Relaxed structures from a DFT study of Zr(NEtMe)4 adsorbed on bare Cu2O(111)

They can include metastable forms and reference structures, such as a clean host or a free molecule. Learned potentials proposed many of the starting structures, and made any amorphous part.

A slab (C12Cu64H32N4O32Zr), relaxed in r2SCAN+rVV10 with the first 48 atoms held:
145
Lattice="11.9648 0 0 -5.9824 10.3618 0 0 0 33" pbc="T T F"
O 3.5 1.739 5
O 9.482 1.739 5
O 0.509 6.92 5
O 6.491 6.92 5
Cu -1.04 2.603 5.627
Cu 4.942 2.603 5.627
Cu -4.031 7.784 5.627
Cu 1.951 7.784 5.627
Cu 3.378 0.077 5.687
Cu 9.361 0.077 5.687
Cu 2.124 2.662 5.716
Cu 8.107 2.662 5.716
Cu 0.387 5.258 5.687
Cu 6.369 5.258 5.687
Cu -0.867 7.843 5.716
Cu 5.116 7.843 5.716
O 0.505 3.472 6.111
O 6.487 3.472 6.111
O -2.486 8.653 6.111
O 3.496 8.653 6.111
Cu -2.011 4.684 6.224
Cu 3.971 4.684 6.224
Cu -5.002 9.865 6.224
Cu 0.98 9.865 6.224
O -0.15 0.395 7.472
O 5.833 0.395 7.472
O -3.141 5.576 7.472
O 2.841 5.576 7.472
Cu 0.05 3.676 7.914
Cu 6.032 3.676 7.914
Cu -2.941 8.857 7.914
Cu 3.041 8.857 7.914
Cu 1.334 1.229 8.211
Cu 4.325 1.218 8.158
Cu 7.316 1.229 8.211
Cu 10.307 1.218 8.158
Cu -1.658 6.41 8.211
Cu 1.334 6.399 8.158
Cu 4.325 6.41 8.211
Cu 7.316 6.399 8.158
Cu 2.772 3.872 8.253
Cu 8.754 3.872 8.253
Cu -0.219 9.053 8.253
Cu 5.763 9.053 8.253
O 2.842 2.11 8.836
O 8.824 2.11 8.836
O -0.149 7.291 8.836
O 5.833 7.291 8.836
O 5.747 3.947 9.732
O -3.338 9.027 9.736
O 2.756 9.066 9.746
O -0.206 3.63 9.759
Cu -1.801 9.929 10.285
Cu 5.739 2.227 10.432
Cu -1.653 4.564 10.433
Cu 1.242 4.583 10.425
Cu 7.321 4.709 10.352
Cu 4.232 4.755 10.422
Cu -3.208 7.285 10.359
Cu 2.717 7.321 10.378
Cu 1.255 9.964 10.364
Cu -0.24 1.942 10.552
Cu 2.925 2.004 10.647
Cu -0.358 7.135 10.645
Cu -4.805 9.841 10.554
Cu 4.207 9.884 10.596
Cu 8.699 2.094 10.664
Cu 5.608 7.399 10.656
O 5.699 0.456 10.945
O -3.105 5.544 10.992
O 2.687 5.578 11.028
O 11.69 0.284 11.408
O 3.009 1.882 12.468
O 8.539 2.154 12.494
O -0.554 6.95 12.469
O 5.343 7.539 12.483
Cu -0.654 9.877 12.54
Cu 1.399 2.827 12.565
Cu 7.911 5.863 12.609
Cu 7.083 3.281 12.749
Cu 2.859 0.061 12.825
Cu 8.311 0.343 12.805
Cu 10.24 2.816 12.768
Cu 4.398 3.047 12.761
Cu -0.223 5.174 12.753
Cu 3.651 8.202 12.816
Cu 2.4 5.786 12.864
Cu 5.494 5.768 12.922
Cu 0.872 8.014 12.934
Cu -2.041 7.912 12.975
Cu 7.016 8.168 12.953
Cu 0.053 0.632 13.227
O -0.112 3.477 13.421
O 5.649 4.096 13.527
O 2.206 9.046 13.522
O -3.426 8.826 13.662
H 8.7 5.154 14.22
H 2.143 6.006 14.518
H 2.602 4.197 14.591
H 4.355 9.449 14.73
H 2.145 2.164 14.85
H -1.719 5.643 14.921
N 0.338 1.047 15.092
H 7.579 3.258 15.099
H 2.395 0.459 15.197
C 2.228 5.038 15.185
C -2.656 5.132 15.184
C 1.753 1.32 15.427
N 9.583 3.761 15.525
Zr -0.385 3.175 15.607
H 8.565 1.924 15.684
C 4.496 9.832 15.745
C 8.383 2.995 15.804
N 0.991 4.767 15.803
H 0.18 6.713 15.802
H -3.54 6.978 15.835
H -5.364 9.439 15.775
H 9.759 0.279 15.883
H 3.04 5.342 15.858
C 5.919 10.282 15.965
C -3.42 5.958 16.208
H 7.552 5.543 16.387
H 4.233 9.032 16.441
H 1.861 1.536 16.497
C 0.44 5.912 16.521
H 7.994 3.162 16.817
H 0.085 0.223 17.011
H -0.501 5.594 16.989
H -2.882 5.992 17.159
H 2.233 6.961 17.175
H 9.844 1.776 17.594
N -0.263 2.738 17.646
C 1.34 6.503 17.602
H 1.711 3.33 18.005
H 0.803 7.284 18.143
C 10.55 2.171 18.332
H 1.648 5.737 18.316
C 0.872 2.875 18.533
H 9.459 4.01 18.608
H 10.859 1.303 18.938
H 1.204 1.9 18.926
C 9.808 3.172 19.214
H 0.651 3.508 19.404
H 8.942 2.704 19.691
H -1.515 3.566 20.003

A slab (C12Cu64H32N4O32Zr), relaxed in r2SCAN+rVV10 with the first 48 atoms held:
145
Lattice="11.9648 0 0 -5.9824 10.3618 0 0 0 33" pbc="T T F"
O 3.5 1.739 5
O 9.482 1.739 5
O 0.509 6.92 5
O 6.491 6.92 5
Cu -1.04 2.603 5.627
Cu 4.942 2.603 5.627
Cu -4.031 7.784 5.627
Cu 1.951 7.784 5.627
Cu 3.378 0.077 5.687
Cu 9.361 0.077 5.687
Cu 2.124 2.662 5.716
Cu 8.107 2.662 5.716
Cu 0.387 5.258 5.687
Cu 6.369 5.258 5.687
Cu -0.867 7.843 5.716
Cu 5.116 7.843 5.716
O 0.505 3.472 6.111
O 6.487 3.472 6.111
O -2.486 8.653 6.111
O 3.496 8.653 6.111
Cu -2.011 4.684 6.224
Cu 3.971 4.684 6.224
Cu -5.002 9.865 6.224
Cu 0.98 9.865 6.224
O -0.15 0.395 7.472
O 5.833 0.395 7.472
O -3.141 5.576 7.472
O 2.841 5.576 7.472
Cu 0.05 3.676 7.914
Cu 6.032 3.676 7.914
Cu -2.941 8.857 7.914
Cu 3.041 8.857 7.914
Cu 1.334 1.229 8.211
Cu 4.325 1.218 8.158
Cu 7.316 1.229 8.211
Cu 10.307 1.218 8.158
Cu -1.658 6.41 8.211
Cu 1.334 6.399 8.158
Cu 4.325 6.41 8.211
Cu 7.316 6.399 8.158
Cu 2.772 3.872 8.253
Cu 8.754 3.872 8.253
Cu -0.219 9.053 8.253
Cu 5.763 9.053 8.253
O 2.842 2.11 8.836
O 8.824 2.11 8.836
O -0.149 7.291 8.836
O 5.833 7.291 8.836
O -0.275 3.922 9.739
O 2.65 8.946 9.73
O -3.263 9.01 9.749
O 5.92 3.901 9.761
Cu -0.306 2.15 10.306
Cu 1.288 4.695 10.378
Cu 4.41 4.713 10.45
Cu 2.794 7.209 10.365
Cu 4.127 9.838 10.408
Cu -4.787 9.871 10.368
Cu -1.765 9.908 10.384
Cu 1.216 9.883 10.429
Cu 5.844 2.183 10.455
Cu -1.719 4.79 10.532
Cu 7.375 4.779 10.523
Cu -3.244 7.341 10.583
Cu 8.878 2.056 10.653
Cu 2.86 2.268 10.654
Cu -0.376 7.364 10.656
Cu 5.724 7.379 10.657
O 11.625 0.386 10.932
O 5.712 0.433 11.048
O 2.841 5.47 11.036
O -3.159 5.644 11.348
Cu 0.332 1.099 12.544
O 9 2.035 12.475
O 2.923 2.469 12.483
O -0.615 7.481 12.486
O 5.578 7.503 12.479
Cu 7.429 3.012 12.669
Cu 5.835 5.693 12.749
Cu 2.127 6.17 12.651
Cu 8.696 0.251 12.787
Cu -1.408 3.013 12.802
Cu 4.605 3.145 12.76
Cu 3.877 8.168 12.801
Cu -4.887 8.565 12.779
Cu 5.422 0.545 12.895
Cu 2.721 0.702 12.95
Cu 1.337 3.283 12.947
Cu -0.324 5.71 12.918
Cu -2.037 8.579 12.884
Cu 0.961 8.281 12.965
Cu 8.579 5.343 13.181
O 6.071 3.992 13.466
O -0.144 4.052 13.604
O 2.469 9.012 13.584
O -3.489 9.402 13.578
H 2.849 5.624 14.402
H 5.225 0.775 14.555
H 6.921 1.493 14.665
H 9.282 2.657 14.748
H 5.624 8.412 14.918
H 3.604 4.128 14.984
H 7.582 7.257 14.981
N 8.268 5.245 15.08
C 6.015 1.313 15.251
C 3.396 5.164 15.281
H -2.663 7.105 15.305
H 2.738 2.185 15.438
H -1.654 4.84 15.496
C -3.644 6.656 15.514
H 3.351 7.568 15.467
Zr 6.143 4.505 15.622
N 4.593 5.902 15.593
H 3.371 0.579 15.803
N 5.491 2.482 15.833
C 9.204 3.022 15.774
C 9.319 4.53 15.848
C 5.273 8.316 15.949
H 6.223 0.502 15.966
H 2.664 5.141 16.103
C 4.215 7.236 16.062
C 3.178 1.568 16.227
H 8.258 2.666 16.191
H 4.834 9.274 16.235
H 10.005 2.556 16.352
H -3.815 6.744 16.596
H 6.142 8.148 16.585
C 4.437 2.21 16.807
H -2.733 4.839 16.9
H 2.427 1.445 17.011
H 3.858 7.17 17.103
H 4.173 3.156 17.292
H 4.829 1.56 17.607
N 6.59 4.504 17.67
H 6.211 6.569 17.794
H 7.048 2.496 17.891
C 6.517 5.739 18.43
C 7.083 3.408 18.49
H 8.144 3.575 18.748
H 7.488 6.005 18.88
H 5.786 5.684 19.246
H 5.237 3.091 19.591
C 6.308 3.169 19.787
H 6.641 2.235 20.246
H 6.464 3.965 20.515

A slab (C12Cu64H32N4O32Zr), relaxed in r2SCAN+rVV10 with the first 48 atoms held:
145
Lattice="11.9648 0 0 -5.9824 10.3618 0 0 0 33" pbc="T T F"
O 3.5 1.739 5
O 9.482 1.739 5
O 0.509 6.92 5
O 6.491 6.92 5
Cu -1.04 2.603 5.627
Cu 4.942 2.603 5.627
Cu -4.031 7.784 5.627
Cu 1.951 7.784 5.627
Cu 3.378 0.077 5.687
Cu 9.361 0.077 5.687
Cu 2.124 2.662 5.716
Cu 8.107 2.662 5.716
Cu 0.387 5.258 5.687
Cu 6.369 5.258 5.687
Cu -0.867 7.843 5.716
Cu 5.116 7.843 5.716
O 0.505 3.472 6.111
O 6.487 3.472 6.111
O -2.486 8.653 6.111
O 3.496 8.653 6.111
Cu -2.011 4.684 6.224
Cu 3.971 4.684 6.224
Cu -5.002 9.865 6.224
Cu 0.98 9.865 6.224
O -0.15 0.395 7.472
O 5.833 0.395 7.472
O -3.141 5.576 7.472
O 2.841 5.576 7.472
Cu 0.05 3.676 7.914
Cu 6.032 3.676 7.914
Cu -2.941 8.857 7.914
Cu 3.041 8.857 7.914
Cu 1.334 1.229 8.211
Cu 4.325 1.218 8.158
Cu 7.316 1.229 8.211
Cu 10.307 1.218 8.158
Cu -1.658 6.41 8.211
Cu 1.334 6.399 8.158
Cu 4.325 6.41 8.211
Cu 7.316 6.399 8.158
Cu 2.772 3.872 8.253
Cu 8.754 3.872 8.253
Cu -0.219 9.053 8.253
Cu 5.763 9.053 8.253
O 2.842 2.11 8.836
O 8.824 2.11 8.836
O -0.149 7.291 8.836
O 5.833 7.291 8.836
O 5.651 3.682 9.737
O 2.755 9.137 9.737
O -0.208 3.861 9.753
O -3.127 8.989 9.767
Cu -1.782 4.684 10.306
Cu -0.164 2.14 10.441
Cu 7.135 4.567 10.423
Cu 4.242 4.72 10.364
Cu 1.288 4.766 10.379
Cu -3.237 7.244 10.39
Cu 2.792 7.423 10.439
Cu -4.646 9.858 10.388
Cu 4.279 9.951 10.419
Cu 5.733 2.002 10.545
Cu 1.272 9.918 10.538
Cu 8.853 2.212 10.649
Cu -1.645 9.798 10.573
Cu 2.82 1.88 10.654
Cu 5.76 7.142 10.653
Cu -0.067 7.26 10.661
O -0.158 0.395 11.048
O 8.628 5.495 10.989
O 2.777 5.675 11.013
O 5.777 0.325 11.364
O 2.762 1.641 12.485
O 8.895 2.35 12.47
O 5.687 7.03 12.483
O 0.065 7.186 12.495
Cu 2.915 4.706 12.64
Cu -2.339 5.496 12.6
Cu 8.92 0.509 12.693
Cu 7.16 2.984 12.722
Cu 5.548 5.218 12.818
Cu 4.325 8.222 12.796
Cu 1.543 8.254 12.752
Cu 6.101 10.147 12.81
Cu 4.223 2.661 12.939
Cu 1.374 2.759 12.923
Cu -1.478 3.163 12.89
Cu 0.068 5.397 12.943
Cu -1.623 7.844 12.853
Cu 7.294 7.857 12.864
Cu -3.253 10.204 12.872
Cu 6.317 0.273 13.165
O 5.644 3.57 13.54
O -3.138 8.528 13.54
O 2.948 9.21 13.499
O 0.053 3.733 13.652
H 2.729 5.455 14.424
H 6.091 9.981 14.514
H 10.67 0.8 14.654
H 8.197 2.362 14.728
H 3.935 6.689 14.877
H -0.643 8.703 14.989
N 6.623 0.04 15.063
C 11.268 0.085 15.227
H 0.44 5.707 15.233
C 3.071 6.138 15.263
H -1.488 10.22 15.261
H 6.021 7.166 15.431
H 5.844 1.976 15.479
C -0.568 9.669 15.498
C 7.971 2.041 15.746
N 2.015 7.023 15.663
Zr 2.436 9.053 15.666
C 6.646 1.313 15.829
H -4.798 8.453 15.802
N 4.501 9.454 15.848
H -0.055 0.653 15.919
H 8.804 1.423 16.099
H 3.426 5.465 16.053
C 0.814 6.315 16.076
C 6.379 7.827 16.226
H 0.028 7.045 16.287
H 7.951 2.932 16.376
H -0.563 9.504 16.584
C 5.236 8.649 16.818
H 6.441 1.072 16.882
H 1.639 4.55 17.046
H 6.834 7.206 17
C 0.994 5.397 17.281
H 4.522 7.979 17.31
H 0.026 4.995 17.587
H 5.638 9.299 17.614
N 2.167 9.505 17.698
H 9.69 0.526 17.834
H 0.519 8.21 17.913
H 1.428 5.94 18.124
C 8.88 0.146 18.461
C 1.115 8.911 18.5
H 8.223 1.007 18.682
H 0.425 9.671 18.904
H 1.508 8.346 19.354
H 4.076 9.099 19.618
C 3.496 10.01 19.777
H 10.144 0.409 20.19
H 2.733 9.802 20.527

A slab (C12Cu64H32N4O32Zr), relaxed in r2SCAN+rVV10 with the first 48 atoms held:
145
Lattice="11.9648 0 0 -5.9824 10.3618 0 0 0 33" pbc="T T F"
O 3.5 1.739 5
O 9.482 1.739 5
O 0.509 6.92 5
O 6.491 6.92 5
Cu -1.04 2.603 5.627
Cu 4.942 2.603 5.627
Cu -4.031 7.784 5.627
Cu 1.951 7.784 5.627
Cu 3.378 0.077 5.687
Cu 9.361 0.077 5.687
Cu 2.124 2.662 5.716
Cu 8.107 2.662 5.716
Cu 0.387 5.258 5.687
Cu 6.369 5.258 5.687
Cu -0.867 7.843 5.716
Cu 5.116 7.843 5.716
O 0.505 3.472 6.111
O 6.487 3.472 6.111
O -2.486 8.653 6.111
O 3.496 8.653 6.111
Cu -2.011 4.684 6.224
Cu 3.971 4.684 6.224
Cu -5.002 9.865 6.224
Cu 0.98 9.865 6.224
O -0.15 0.395 7.472
O 5.833 0.395 7.472
O -3.141 5.576 7.472
O 2.841 5.576 7.472
Cu 0.05 3.676 7.914
Cu 6.032 3.676 7.914
Cu -2.941 8.857 7.914
Cu 3.041 8.857 7.914
Cu 1.334 1.229 8.211
Cu 4.325 1.218 8.158
Cu 7.316 1.229 8.211
Cu 10.307 1.218 8.158
Cu -1.658 6.41 8.211
Cu 1.334 6.399 8.158
Cu 4.325 6.41 8.211
Cu 7.316 6.399 8.158
Cu 2.772 3.872 8.253
Cu 8.754 3.872 8.253
Cu -0.219 9.053 8.253
Cu 5.763 9.053 8.253
O 2.842 2.11 8.836
O 8.824 2.11 8.836
O -0.149 7.291 8.836
O 5.833 7.291 8.836
O 5.884 3.987 9.749
O 2.629 8.942 9.726
O -0.229 3.816 9.752
O -3.176 8.974 9.763
Cu -4.732 9.816 10.321
Cu -0.279 2.058 10.353
Cu 1.288 4.655 10.427
Cu 2.733 7.234 10.433
Cu 4.145 9.771 10.404
Cu -1.713 9.935 10.39
Cu 1.211 9.943 10.385
Cu 5.848 2.276 10.45
Cu -1.683 4.674 10.531
Cu 4.368 4.761 10.483
Cu 7.382 4.782 10.514
Cu -0.273 7.135 10.646
Cu -3.139 7.286 10.557
Cu 8.835 1.989 10.658
Cu 2.994 2.201 10.658
Cu 5.86 7.382 10.66
O 11.658 0.291 10.926
O 5.727 0.533 11.025
O 2.796 5.511 11.116
O -3.104 5.58 11.313
Cu 0.657 0.678 12.501
O 8.881 1.836 12.482
O 3.183 2.309 12.489
O -0.387 7.017 12.473
O 5.896 7.549 12.488
Cu 5.998 5.715 12.738
Cu 4.176 8.147 12.733
Cu -0.036 10.109 12.74
Cu 8.605 0.026 12.763
Cu -1.456 2.677 12.801
Cu 7.472 2.98 12.808
Cu 4.713 3.269 12.838
Cu -0.163 5.218 12.83
Cu -4.539 8.553 12.81
Cu 1.5 2.931 12.913
Cu 1.15 7.934 12.862
Cu -1.734 8.222 12.858
Cu 3.045 0.532 12.953
Cu 2.55 5.491 12.962
Cu 8.714 5.438 13.168
O -0.056 3.558 13.546
O 2.636 8.715 13.482
O 6.187 4.078 13.573
O -3.043 9.225 13.597
H 5.722 0.504 14.45
H 2.862 4.614 14.486
H 2.44 6.445 14.691
H 4.82 6.217 14.913
H -1.133 6.878 14.88
H 8.003 0.212 15.014
H 6.877 6.751 14.962
H 9.534 2.212 15.064
N 8.488 5.384 15.071
H -1.635 4.399 15.199
C 2.822 5.516 15.162
H 4.797 1.802 15.256
H -3.559 7.531 15.284
C 5.657 1.14 15.399
C 7.82 6.635 15.508
N 6.87 1.856 15.622
Zr 6.843 3.934 15.736
C 4.23 5.749 15.712
C 7.973 0.94 15.845
C -2.166 5.174 15.756
H 2.079 5.231 15.907
C -1.279 6.404 15.857
C 9.318 1.625 15.965
H 10.114 0.883 16.061
H 5.426 0.412 16.192
N 4.898 4.559 16.167
H -0.296 6.109 16.233
H 4.152 6.5 16.522
H -1.682 7.157 16.537
H 7.594 6.645 16.582
H 7.779 0.334 16.747
H 9.358 2.292 16.827
H -2.336 4.774 16.761
H 3.248 3.528 17.024
C 4.228 3.945 17.297
H 4.822 3.119 17.694
N 7.474 3.94 17.767
H 6.907 1.927 18.053
H 4.07 4.659 18.122
H 8.453 5.786 18.055
H 6.029 6.241 18.411
C 7.292 2.774 18.62
C 7.842 5.071 18.613
H 8.24 2.466 19.089
C 6.646 5.814 19.206
H 6.584 2.966 19.44
H 8.489 4.72 19.431
H 6.014 5.143 19.791
H 6.974 6.625 19.862

The free adsorbate (C12H32N4Zr), relaxed in r2SCAN+rVV10:
49
C12H32N4Zr
Zr 0.205 -0.427 -0.122
C 1.859 3.09 0.492
C 0.915 2.347 -0.45
N 1.393 1.052 -0.906
C 2.565 1.105 -1.745
H 2.082 2.476 1.366
H 2.8 3.336 -0.003
H 1.408 4.025 0.831
H 0.676 2.989 -1.314
H -0.045 2.198 0.075
H 2.796 0.106 -2.119
H 2.41 1.765 -2.612
H 3.456 1.469 -1.216
C -0.978 1.044 3.489
C -0.73 -0.343 2.899
N 0.353 -0.389 1.934
C 1.668 -0.289 2.534
H -1.226 1.751 2.694
H -0.101 1.42 4.017
H -1.808 1.021 4.199
H -0.531 -1.056 3.715
H -1.648 -0.682 2.408
H 1.823 0.645 3.091
H 2.444 -0.326 1.761
H 1.859 -1.121 3.229
C -3.437 1.751 -0.646
C -2.404 0.932 -1.416
N -1.766 -0.103 -0.63
C -2.638 -1.211 -0.295
H -2.975 2.221 0.225
H -4.262 1.129 -0.296
H -3.858 2.535 -1.279
H -2.888 0.485 -2.302
H -1.627 1.603 -1.797
H -3.435 -0.938 0.409
H -2.064 -2.018 0.181
H -3.116 -1.643 -1.189
C 0.098 -1.832 -3.041
C 0.801 -2.794 -2.097
N 0.953 -2.255 -0.76
C 1.649 -3.188 0.102
H 0.045 -2.249 -4.047
H 0.636 -0.88 -3.106
H -0.921 -1.621 -2.708
H 1.794 -3.044 -2.507
H 0.244 -3.746 -2.066
H 2.653 -3.423 -0.282
H 1.108 -4.143 0.192
H 1.761 -2.779 1.108
